Relaxed structures from a DFT study of CHCCHCCF2 adsorbed on Al-terminated θ-CuAl2(001)

They can include metastable forms and reference structures, such as a clean host or a free molecule. Learned potentials proposed many of the starting structures, and made any amorphous part.

A slab (Al64C5Cu24F2H2), relaxed in rev-vdW-DF2 with the first 48 atoms held:
97
Lattice="12.0884 0 0 0 12.0884 0 0 0 25" pbc="T T F"
Al 3.979 0.957 6
Al 10.023 0.957 6
Al 0.957 2.065 6
Al 7.001 2.065 6
Al 5.088 3.979 6
Al 11.132 3.979 6
Al 2.065 5.088 6
Al 8.11 5.088 6
Al 3.979 7.001 6
Al 10.023 7.001 6
Al 0.957 8.11 6
Al 7.001 8.11 6
Al 5.088 10.023 6
Al 11.132 10.023 6
Al 2.065 11.132 6
Al 8.11 11.132 6
Cu 0 0 7.218
Cu 6.044 0 7.218
Cu 3.022 3.022 7.218
Cu 9.066 3.022 7.218
Cu 0 6.044 7.218
Cu 6.044 6.044 7.218
Cu 3.022 9.066 7.218
Cu 9.066 9.066 7.218
Al 2.065 0.957 8.435
Al 8.11 0.957 8.435
Al 5.088 2.065 8.435
Al 11.132 2.065 8.435
Al 0.957 3.979 8.435
Al 7.001 3.979 8.435
Al 3.979 5.088 8.435
Al 10.023 5.088 8.435
Al 2.065 7.001 8.435
Al 8.11 7.001 8.435
Al 5.088 8.11 8.435
Al 11.132 8.11 8.435
Al 0.957 10.023 8.435
Al 7.001 10.023 8.435
Al 3.979 11.132 8.435
Al 10.023 11.132 8.435
Cu 0 0 9.653
Cu 6.044 0 9.653
Cu 3.022 3.022 9.653
Cu 9.066 3.022 9.653
Cu 0 6.044 9.653
Cu 6.044 6.044 9.653
Cu 3.022 9.066 9.653
Cu 9.066 9.066 9.653
Al 9.984 0.943 10.765
Al 4.002 0.967 10.834
Al 0.926 2.078 10.817
Al 5.119 3.946 10.783
Al 11.13 3.981 10.806
Al 2.075 5.09 10.825
Al 3.972 6.975 10.809
Al 10.011 7.006 10.841
Al 0.953 8.13 10.82
Al 7.037 8.1 10.836
Al 5.135 10.015 10.831
Al 8.106 11.133 10.789
Al 2.09 11.156 10.796
Al 7.037 2.061 10.931
Al 8.116 5.112 10.864
Al 11.116 10.036 10.866
Cu 12.042 0.007 12.126
Cu 2.989 3.008 12.119
Cu 9.067 3.036 12.063
Cu 0.015 6.061 12.137
Cu 6.051 6.061 12.089
Cu 3.054 9.059 12.12
Cu 6.101 0.037 12.194
Cu 9.088 9.06 12.175
Al 9.755 11.384 13.038
Al 2.073 0.9 13.087
Al 11.067 2.068 13.124
Al 5.108 2.168 13.085
Al 0.873 3.91 13.097
Al 4.035 5.026 13.14
Al 10.05 5.104 13.119
Al 2.183 6.911 13.079
Al 5.141 8.149 13.094
Al 11.259 8.214 13.082
Al 7.013 10.028 13.149
Al 1.007 10.063 13.128
Al 3.965 11.163 13.098
Al 6.941 4.051 13.218
Al 7.952 7.139 13.332
Al 7.978 1.3 13.591
C 8.819 5.822 14.574
C 8.17 4.504 14.708
C 7.99 2.133 15.444
H 9.384 6.211 15.442
C 8.4 3.523 15.643
F 7.614 12.08 16.412
C 7.883 1.305 16.494
H 8.995 3.748 16.544
F 8.027 1.623 17.785

A slab (Al64C5Cu24F2H2), relaxed in rev-vdW-DF2 with the first 48 atoms held:
97
Lattice="12.0884 0 0 0 12.0884 0 0 0 25" pbc="T T F"
Al 3.979 0.957 6
Al 10.023 0.957 6
Al 0.957 2.065 6
Al 7.001 2.065 6
Al 5.088 3.979 6
Al 11.132 3.979 6
Al 2.065 5.088 6
Al 8.11 5.088 6
Al 3.979 7.001 6
Al 10.023 7.001 6
Al 0.957 8.11 6
Al 7.001 8.11 6
Al 5.088 10.023 6
Al 11.132 10.023 6
Al 2.065 11.132 6
Al 8.11 11.132 6
Cu 0 0 7.218
Cu 6.044 0 7.218
Cu 3.022 3.022 7.218
Cu 9.066 3.022 7.218
Cu 0 6.044 7.218
Cu 6.044 6.044 7.218
Cu 3.022 9.066 7.218
Cu 9.066 9.066 7.218
Al 2.065 0.957 8.435
Al 8.11 0.957 8.435
Al 5.088 2.065 8.435
Al 11.132 2.065 8.435
Al 0.957 3.979 8.435
Al 7.001 3.979 8.435
Al 3.979 5.088 8.435
Al 10.023 5.088 8.435
Al 2.065 7.001 8.435
Al 8.11 7.001 8.435
Al 5.088 8.11 8.435
Al 11.132 8.11 8.435
Al 0.957 10.023 8.435
Al 7.001 10.023 8.435
Al 3.979 11.132 8.435
Al 10.023 11.132 8.435
Cu 0 0 9.653
Cu 6.044 0 9.653
Cu 3.022 3.022 9.653
Cu 9.066 3.022 9.653
Cu 0 6.044 9.653
Cu 6.044 6.044 9.653
Cu 3.022 9.066 9.653
Cu 9.066 9.066 9.653
Al 6.94 2.125 10.71
Al 10.004 0.876 10.759
Al 0.952 2.089 10.807
Al 5.08 4.013 10.793
Al 2.06 5.072 10.838
Al 9.989 7.01 10.811
Al 0.934 8.107 10.835
Al 7.008 8.128 10.804
Al 5.088 10.004 10.803
Al 11.139 10.008 10.797
Al 2.068 11.136 10.838
Al 3.966 0.962 10.857
Al 11.111 3.996 10.898
Al 8.116 5.078 10.924
Al 3.979 6.993 10.862
Al 8.038 11.1 10.884
Cu 9.075 2.892 12.018
Cu 12.08 0.022 12.136
Cu 3.005 9.033 12.142
Cu 9.046 9.169 12.107
Cu 5.956 12.06 12.114
Cu 3.063 3.016 12.157
Cu 12.045 6.038 12.151
Cu 6.08 6.066 12.165
Al 7.882 1.033 13.014
Al 5.332 2.336 13.029
Al 2.112 0.918 13.122
Al 0.954 3.949 13.133
Al 3.995 5.11 13.147
Al 2.092 6.913 13.112
Al 5.239 8.277 13.072
Al 0.834 9.906 13.081
Al 3.924 11.106 13.149
Al 10.048 11.207 13.08
Al 11.227 2.085 13.203
Al 8.111 7.173 13.168
Al 10.993 8.064 13.212
Al 9.989 5.268 13.358
Al 7.263 4.207 13.489
Al 7.081 10.142 13.482
C 9.376 2.485 14.12
C 8.915 0.008 14.469
C 9.069 3.9 14.508
C 8.934 1.37 14.919
C 8.041 11.049 15.096
H 9.011 4.096 15.596
F 8.811 10.134 15.849
H 8.459 1.604 15.884
F 7.157 11.603 16.035

A slab (Al64C5Cu24F2H2), relaxed in rev-vdW-DF2 with the first 48 atoms held:
97
Lattice="12.0884 0 0 0 12.0884 0 0 0 25" pbc="T T F"
Al 3.979 0.957 6
Al 10.023 0.957 6
Al 0.957 2.065 6
Al 7.001 2.065 6
Al 5.088 3.979 6
Al 11.132 3.979 6
Al 2.065 5.088 6
Al 8.11 5.088 6
Al 3.979 7.001 6
Al 10.023 7.001 6
Al 0.957 8.11 6
Al 7.001 8.11 6
Al 5.088 10.023 6
Al 11.132 10.023 6
Al 2.065 11.132 6
Al 8.11 11.132 6
Cu 0 0 7.218
Cu 6.044 0 7.218
Cu 3.022 3.022 7.218
Cu 9.066 3.022 7.218
Cu 0 6.044 7.218
Cu 6.044 6.044 7.218
Cu 3.022 9.066 7.218
Cu 9.066 9.066 7.218
Al 2.065 0.957 8.435
Al 8.11 0.957 8.435
Al 5.088 2.065 8.435
Al 11.132 2.065 8.435
Al 0.957 3.979 8.435
Al 7.001 3.979 8.435
Al 3.979 5.088 8.435
Al 10.023 5.088 8.435
Al 2.065 7.001 8.435
Al 8.11 7.001 8.435
Al 5.088 8.11 8.435
Al 11.132 8.11 8.435
Al 0.957 10.023 8.435
Al 7.001 10.023 8.435
Al 3.979 11.132 8.435
Al 10.023 11.132 8.435
Cu 0 0 9.653
Cu 6.044 0 9.653
Cu 3.022 3.022 9.653
Cu 9.066 3.022 9.653
Cu 0 6.044 9.653
Cu 6.044 6.044 9.653
Cu 3.022 9.066 9.653
Cu 9.066 9.066 9.653
Al 3.951 0.946 10.804
Al 10.03 0.98 10.792
Al 6.986 2.083 10.81
Al 5.089 3.967 10.841
Al 11.126 3.982 10.828
Al 2.055 5.101 10.834
Al 8.124 5.101 10.79
Al 3.952 6.992 10.783
Al 0.968 8.115 10.808
Al 6.96 8.11 10.834
Al 11.173 9.997 10.844
Al 2.078 11.118 10.821
Al 8.158 11.194 10.78
Al 0.958 2.067 10.853
Al 10.023 7.025 10.893
Al 5.02 10.052 10.872
Cu 5.98 0.046 12.1
Cu 3.009 3.021 12.141
Cu 9.067 3.018 12.108
Cu 6 6.02 12.107
Cu 12.069 6.053 12.145
Cu 3.057 9.066 12.104
Cu 0.043 12.077 12.129
Cu 9.096 9.15 12.154
Al 6.892 10.069 12.903
Al 2.22 0.816 13.078
Al 8.057 0.973 13.131
Al 5.116 2.125 13.12
Al 11.143 2.069 13.121
Al 0.895 3.93 13.113
Al 7.011 3.955 13.137
Al 9.984 5.086 13.112
Al 3.841 5.173 13.08
Al 0.993 9.957 13.113
Al 10.002 11.326 13.066
Al 8.003 6.756 13.226
Al 2.01 7.099 13.192
Al 4.993 7.956 13.176
Al 11.262 8.047 13.348
Al 4.047 11.034 13.424
C 8.306 8.459 14.215
C 9.689 8.849 14.242
C 5.89 9.131 14.533
C 7.269 9.193 14.9
H 9.937 9.694 14.928
C 4.888 10.098 15.082
H 7.566 9.903 15.688
F 3.91 9.413 15.836
F 5.465 10.994 15.991

A slab (Al64C5Cu24F2H2), relaxed in rev-vdW-DF2 with the first 48 atoms held:
97
Lattice="12.0884 0 0 0 12.0884 0 0 0 25" pbc="T T F"
Al 3.979 0.957 6
Al 10.023 0.957 6
Al 0.957 2.065 6
Al 7.001 2.065 6
Al 5.088 3.979 6
Al 11.132 3.979 6
Al 2.065 5.088 6
Al 8.11 5.088 6
Al 3.979 7.001 6
Al 10.023 7.001 6
Al 0.957 8.11 6
Al 7.001 8.11 6
Al 5.088 10.023 6
Al 11.132 10.023 6
Al 2.065 11.132 6
Al 8.11 11.132 6
Cu 0 0 7.218
Cu 6.044 0 7.218
Cu 3.022 3.022 7.218
Cu 9.066 3.022 7.218
Cu 0 6.044 7.218
Cu 6.044 6.044 7.218
Cu 3.022 9.066 7.218
Cu 9.066 9.066 7.218
Al 2.065 0.957 8.435
Al 8.11 0.957 8.435
Al 5.088 2.065 8.435
Al 11.132 2.065 8.435
Al 0.957 3.979 8.435
Al 7.001 3.979 8.435
Al 3.979 5.088 8.435
Al 10.023 5.088 8.435
Al 2.065 7.001 8.435
Al 8.11 7.001 8.435
Al 5.088 8.11 8.435
Al 11.132 8.11 8.435
Al 0.957 10.023 8.435
Al 7.001 10.023 8.435
Al 3.979 11.132 8.435
Al 10.023 11.132 8.435
Cu 0 0 9.653
Cu 6.044 0 9.653
Cu 3.022 3.022 9.653
Cu 9.066 3.022 9.653
Cu 0 6.044 9.653
Cu 6.044 6.044 9.653
Cu 3.022 9.066 9.653
Cu 9.066 9.066 9.653
Al 3.972 0.945 10.781
Al 10.004 0.964 10.818
Al 0.941 2.087 10.82
Al 11.123 3.968 10.839
Al 2.085 5.088 10.814
Al 8.117 5.096 10.796
Al 3.966 6.983 10.816
Al 10.021 6.986 10.816
Al 0.963 8.099 10.849
Al 6.991 8.153 10.789
Al 5.093 10.022 10.816
Al 11.148 10.015 10.825
Al 2.073 11.136 10.822
Al 8.127 11.161 10.8
Al 7.01 2.045 10.924
Al 5.097 3.971 10.89
Cu 0.004 0.014 12.123
Cu 3.053 3.034 12.129
Cu 0.016 6.029 12.141
Cu 6.044 6.117 12.063
Cu 3.018 9.057 12.13
Cu 9.088 9.069 12.105
Cu 6.063 12.076 12.111
Cu 8.998 3.008 12.183
Al 9.932 11.236 13.026
Al 2.11 0.934 13.097
Al 5.054 1.955 13.131
Al 11.122 2.087 13.132
Al 0.931 3.922 13.111
Al 9.97 5.131 13.111
Al 2.22 6.852 13.073
Al 8.124 7.024 13.101
Al 11.169 8.131 13.11
Al 5.129 8.174 13.104
Al 0.918 9.996 13.109
Al 7.018 10.012 13.115
Al 3.964 11.148 13.109
Al 7.009 4.147 13.192
Al 8.032 0.924 13.426
Al 4.069 5.014 13.402
C 5.913 3.031 14.638
C 5.421 4.388 14.692
C 7.54 1.277 15.341
C 6.708 2.412 15.61
H 5.705 4.992 15.574
F 8.96 11.684 16.27
C 8.099 0.613 16.37
H 6.742 2.873 16.61
F 7.882 0.85 17.669

A slab (Al64C5Cu24F2H2), relaxed in rev-vdW-DF2 with the first 48 atoms held:
97
Lattice="12.0884 0 0 0 12.0884 0 0 0 25" pbc="T T F"
Al 3.979 0.957 6
Al 10.023 0.957 6
Al 0.957 2.065 6
Al 7.001 2.065 6
Al 5.088 3.979 6
Al 11.132 3.979 6
Al 2.065 5.088 6
Al 8.11 5.088 6
Al 3.979 7.001 6
Al 10.023 7.001 6
Al 0.957 8.11 6
Al 7.001 8.11 6
Al 5.088 10.023 6
Al 11.132 10.023 6
Al 2.065 11.132 6
Al 8.11 11.132 6
Cu 0 0 7.218
Cu 6.044 0 7.218
Cu 3.022 3.022 7.218
Cu 9.066 3.022 7.218
Cu 0 6.044 7.218
Cu 6.044 6.044 7.218
Cu 3.022 9.066 7.218
Cu 9.066 9.066 7.218
Al 2.065 0.957 8.435
Al 8.11 0.957 8.435
Al 5.088 2.065 8.435
Al 11.132 2.065 8.435
Al 0.957 3.979 8.435
Al 7.001 3.979 8.435
Al 3.979 5.088 8.435
Al 10.023 5.088 8.435
Al 2.065 7.001 8.435
Al 8.11 7.001 8.435
Al 5.088 8.11 8.435
Al 11.132 8.11 8.435
Al 0.957 10.023 8.435
Al 7.001 10.023 8.435
Al 3.979 11.132 8.435
Al 10.023 11.132 8.435
Cu 0 0 9.653
Cu 6.044 0 9.653
Cu 3.022 3.022 9.653
Cu 9.066 3.022 9.653
Cu 0 6.044 9.653
Cu 6.044 6.044 9.653
Cu 3.022 9.066 9.653
Cu 9.066 9.066 9.653
Al 8.162 5.096 10.749
Al 3.984 0.929 10.834
Al 10.001 0.927 10.772
Al 0.956 2.06 10.819
Al 7.006 2.05 10.822
Al 11.156 3.945 10.774
Al 5.114 3.956 10.815
Al 2.11 5.09 10.828
Al 3.989 7.014 10.824
Al 10.062 7.008 10.824
Al 5.08 10.014 10.795
Al 2.085 11.136 10.789
Al 0.915 8.135 10.864
Al 6.975 8.139 10.862
Al 11.135 10.032 10.88
Al 8.107 11.098 10.898
Cu 0.048 0.018 12.098
Cu 3.035 2.995 12.13
Cu 9.043 2.999 12.078
Cu 0.078 5.978 12.113
Cu 6.043 6.065 12.123
Cu 2.971 9.063 12.097
Cu 6.057 12.08 12.144
Cu 9.053 8.976 12.179
Al 8.226 6.678 12.987
Al 2.2 0.851 13.077
Al 8.134 0.956 13.112
Al 5.139 2.113 13.113
Al 0.905 3.827 13.076
Al 6.983 3.968 13.097
Al 3.99 5.08 13.128
Al 2.155 6.935 13.091
Al 5.061 8.186 13.11
Al 11.054 2.025 13.158
Al 10.185 4.813 13.221
Al 1.016 10.121 13.161
Al 4.029 11.032 13.174
Al 10.136 11.396 13.231
Al 6.878 10.092 13.333
Al 10.826 7.463 13.408
C 9.823 9.727 14.245
C 8.465 9.36 14.283
C 0.213 9.382 14.835
H 8.215 8.478 14.916
C 10.884 8.893 14.865
H 10.574 8.45 15.827
C 1.005 9.188 15.893
F 2.304 9.524 15.966
F 0.654 8.62 17.057
